Relaxed crystal structures

SrV2(P2O7)2 (P-1), relaxed in r2SCAN+U:
{"group": "P-1", "cell": {"a": 4.815, "b": 7.142, "c": 7.881, "alpha": 89.69, "beta": 87.43, "gamma": 73.28}, "sites": [["Sr", "1a", 0, 0, 0], ["V", "1b", 0, 0, 0.5], ["V", "1e", 0.5, 0.5, 0], ["P", "2i", 0.0285, 0.3839, 0.2471], ["P", "2i", 0.3819, 0.2266, 0.7038], ["O", "2i", 0.085, 0.2011, 0.3506], ["O", "2i", 0.12, 0.6481, 0.9153], ["O", "2i", 0.1771, 0.0979, 0.7096], ["O", "2i", 0.1975, 0.4433, 0.6506], ["O", "2i", 0.3012, 0.4424, 0.2073], ["O", "2i", 0.3827, 0.8276, 0.4335], ["O", "2i", 0.4885, 0.2371, 0.884]]}

Sr2VO4 (P21/c), relaxed in r2SCAN+U:
{"group": "P2_1/n", "cell": {"a": 5.977, "b": 7.307, "c": 9.767, "beta": 96.18}, "sites": [["Sr", "4e", 0.2714, 0.3463, 0.5679], ["Sr", "4e", 0.2875, -0.0064, 0.2996], ["V", "4e", 0.2322, 0.782, 0.5836], ["O", "4e", 0.3022, 0.0148, 0.572], ["O", "4e", 0.1467, 0.662, 0.4249], ["O", "4e", 0.4926, 0.6641, 0.6332], ["O", "4e", 0.0017, 0.76, 0.686]]}

V(P2)(PO4) (P4/n), relaxed in r2SCAN+U:
{"group": "P4/n", "origin": 2, "cell": {"a": 6.288, "c": 7.199}, "sites": [["V", "2c", 0.25, 0.25, 0.1102], ["P", "2a", 0.25, 0.75, 0], ["P", "2c", 0.25, 0.25, 0.4897], ["P", "2c", 0.25, 0.25, 0.7499], ["O", "8g", 0.2873, 0.556, 0.1255]]}

V(P2)(SO4) (P4/n), relaxed in r2SCAN+U:
{"group": "P4/n", "origin": 2, "cell": {"a": 6.436, "c": 7.082}, "sites": [["V", "2c", 0.25, 0.25, 0.0944], ["S", "2a", 0.25, 0.75, 0], ["P", "2c", 0.25, 0.25, 0.478], ["P", "2c", 0.25, 0.25, 0.7436], ["O", "8g", 0.288, 0.5688, 0.1234]]}

SrV8O20 (P2), relaxed in r2SCAN+U:
{"group": "P2", "cell": {"a": 11.331, "b": 4.889, "c": 7.175, "beta": 89.98}, "sites": [["Sr", "1a", 0, 0.865, 0], ["V", "2e", 0.1571, 0.3741, 0.2495], ["V", "2e", 0.8487, 0.3898, 0.2523], ["V", "2e", 0.351, 0.615, 0], ["V", "2e", 0.3504, 0.6061, 0.5006], ["O", "2e", 0.145, 0.0472, 0.2333], ["O", "2e", 0.8548, 0.0628, 0.2361], ["O", "2e", 0.9966, 0.4936, 0.2479], ["O", "2e", 0.3207, 0.5067, 0.2483], ["O", "2e", 0.6797, 0.5115, 0.2478], ["O", "2e", 0.1772, 0.5183, 0.9963], ["O", "2e", 0.184, 0.4794, 0.5036], ["O", "2e", 0.3567, 0.9357, 0.0012], ["O", "2e", 0.3525, 0.9271, 0.499], ["O", "1c", 0.5, 0.5024, 0], ["O", "1d", 0.5, 0.4971, 0.5]]}

SrV8O20 (P2), relaxed in HSE06:
{"group": "P2", "cell": {"a": 11.238, "b": 5.433, "c": 7.133, "beta": 90}, "sites": [["Sr", "1a", 0, 0.865, 0], ["V", "2e", 0.1475, 0.4072, 0.2488], ["V", "2e", 0.8452, 0.3852, 0.2449], ["V", "2e", 0.351, 0.6034, -0.0008], ["V", "2e", 0.3497, 0.5847, 0.4995], ["O", "2e", 0.1362, 0.1189, 0.222], ["O", "2e", 0.8628, 0.0968, 0.2171], ["O", "2e", 1.0044, 0.5207, 0.251], ["O", "2e", 0.3188, 0.5075, 0.2462], ["O", "2e", 0.68, 0.4978, 0.2469], ["O", "2e", 0.1752, 0.5339, 1.0037], ["O", "2e", 0.1848, 0.4648, 0.4959], ["O", "2e", 0.3584, 0.8876, -0.0036], ["O", "2e", 0.3504, 0.8695, 0.5028], ["O", "1c", 0.5, 0.4989, 0], ["O", "1d", 0.5, 0.4873, 0.5]]}

Sr3V2P2O6 (C2/m), relaxed in r2SCAN+U:
{"group": "C2/m", "cell": {"a": 9.605, "b": 5.794, "c": 8.439, "beta": 113.28}, "sites": [["Sr", "2a", 0, 0, 0], ["Sr", "4i", 0.8026, 0, 0.4148], ["V", "4i", 0.4269, 0, 0.265], ["P", "4i", 0.3775, 0, 0.9756], ["O", "4i", 0.2669, 0, 0.3016], ["O", "8j", 0.5339, 0.241, 0.347]]}

SrV4O10 (C2/m), relaxed in r2SCAN+U:
{"group": "C2/m", "cell": {"a": 11.245, "b": 6.513, "c": 6.462, "beta": 98.69}, "sites": [["Sr", "2a", 0, 0, 0], ["V", "4i", 0.2709, 0, 0.2602], ["V", "4i", 0.2961, 0, 0.7781], ["O", "4i", 0.1511, 0, 0.7546], ["O", "4i", 0.3461, 0, 0.508], ["O", "4i", 0.3656, 0, 0.0743], ["O", "8j", 0.1717, 0.2021, 0.2123]]}

SrV2(P2)(PO4)2 (C2/m), relaxed in r2SCAN+U:
{"group": "C2/m", "cell": {"a": 12.767, "b": 6.477, "c": 6.26, "beta": 115.41}, "sites": [["Sr", "2a", 0, 0, 0], ["V", "4i", 0.2851, 0, 0.781], ["P", "4i", 0.0843, 0, 0.5792], ["P", "4i", 0.2727, 0, 0.2679], ["O", "4i", 0.3451, 0, 0.5355], ["O", "4i", 0.3486, 0, 0.1338], ["O", "8j", 0.1885, 0.1878, 0.1907]]}

Sr7V2O6(PO4)2P2 (P-3m1), relaxed in r2SCAN+U:
{"group": "P-3m1", "cell": {"a": 5.469, "c": 17.143}, "sites": [["Sr", "1a", 0, 0, 0], ["Sr", "2c", 0, 0, 0.2324], ["Sr", "2d", "1/3", "2/3", 0.1471], ["Sr", "2d", "1/3", "2/3", 0.3885], ["V", "2d", "1/3", "2/3", 0.6975], ["P", "2d", "1/3", "2/3", 0.5703], ["P", "2d", "1/3", "2/3", 0.9153], ["O", "2d", "1/3", "2/3", 0.0044], ["O", "6i", 0.1788, 0.8212, 0.8849], ["O", "6i", 0.4962, 0.5038, 0.2679]]}

Sr7Ti2O6(P2)(PO4)2 (C2/m), no spin, relaxed in r2SCAN+U:
{"group": "C2/m", "cell": {"a": 9.664, "b": 5.569, "c": 16.78, "beta": 97.29}, "sites": [["Sr", "2d", 0.5, 0, 0.5], ["Sr", "4i", 0.7505, 0, 0.1086], ["Sr", "4i", 0.446, 0, 0.2676], ["Sr", "4i", 0.8002, 0, 0.3471], ["Ti", "4i", 0.1026, 0, 0.189], ["P", "4i", 0.0948, 0, 0.0442], ["P", "4i", 0.1477, 0, 0.4144], ["O", "4i", 0.9387, 0, 0.2246], ["O", "8j", 0.2009, 0.2561, 0.2254], ["O", "4i", 0.2934, 0, 0.3839], ["O", "8j", 0.0652, 0.2285, 0.3827], ["O", "4i", 0.1665, 0, 0.506]]}

Sr5V2P2O6 (P63/mmc), relaxed in r2SCAN+U:
{"group": "P6_3/mmc", "cell": {"a": 5.482, "c": 24.334}, "sites": [["Sr", "2c", "1/3", "2/3", 0.25], ["Sr", "4f", "1/3", "2/3", 0.0272], ["Sr", "4f", "1/3", "2/3", 0.8665], ["V", "4e", 0, 0, 0.0794], ["P", "4e", 0, 0, 0.1742], ["O", "12k", 0.829, 0.658, 0.0545]]}

V2(PO4)3 (C2), relaxed in r2SCAN+U:
{"group": "C2", "cell": {"a": 14.451, "b": 8.443, "c": 8.581, "beta": 124.15}, "sites": [["V", "4c", 0.1119, 0, 0.3273], ["V", "4c", 0.114, 0.5028, 0.8305], ["P", "2a", 0, 0.2774, 0], ["P", "2b", 0, 0.2277, 0.5], ["P", "4c", 0.1436, 0.6484, 0.5072], ["P", "4c", 0.1442, 0.8573, 0.0089], ["O", "4c", 0.0309, 0.9271, 0.8499], ["O", "4c", 0.039, 0.5764, 0.343], ["O", "4c", 0.0616, 0.116, 0.4435], ["O", "4c", 0.0659, 0.3833, 0.9501], ["O", "4c", 0.085, 0.1772, 0.1676], ["O", "4c", 0.0884, 0.3225, 0.6677], ["O", "4c", 0.1433, 0.8305, 0.4818], ["O", "4c", 0.1453, 0.6794, 0.9903], ["O", "4c", 0.1571, 0.6232, 0.6951], ["O", "4c", 0.1618, 0.8901, 0.2007], ["O", "4c", 0.2341, 0.9392, 0.9983], ["O", "4c", 0.2447, 0.5804, 0.5137]]}
